Relaxed structures from a DFT study of gaseous BH(OMe); name: hydrido(methoxo)boron

They can include metastable forms and fragments. An ion may have rearranged or come apart. Learned potentials proposed many of the starting structures.

The neutral form of BH(OMe) (1 B, 1 C, 4 H and 1 O atoms, doublet), relaxed in ωB97X-D3(BJ):
7
pbc="F F F"
B -0.894 0.535 -1.147
H -1.262 0.384 -2.282
C 0.45 -0.171 0.754
O -0.021 -0.296 -0.59
H 0.2 -1.088 1.29
H 1.534 -0.052 0.726
H -0.008 0.688 1.248

The cation of BH(OMe) (1 B, 1 C, 4 H and 1 O atoms, charge +1, singlet), relaxed in ωB97X-D3(BJ):
7
pbc="F F F"
B -0.821 0.243 -1.431
H -1.398 0.414 -2.438
C 0.501 -0.148 0.874
O -0.224 0.066 -0.392
H 0.12 -1.08 1.281
H 1.553 -0.204 0.608
H 0.269 0.71 1.498

The anion of BH(OMe) (1 B, 1 C, 4 H and 1 O atoms, charge -1, singlet), relaxed in ωB97X-D3(BJ):
7
pbc="F F F"
B -0.987 0.679 -1.039
H -1.199 0.368 -2.231
C 0.454 -0.203 0.709
O -0.031 -0.254 -0.611
H 0.245 -1.156 1.217
H 1.543 -0.051 0.699
H -0.025 0.617 1.256
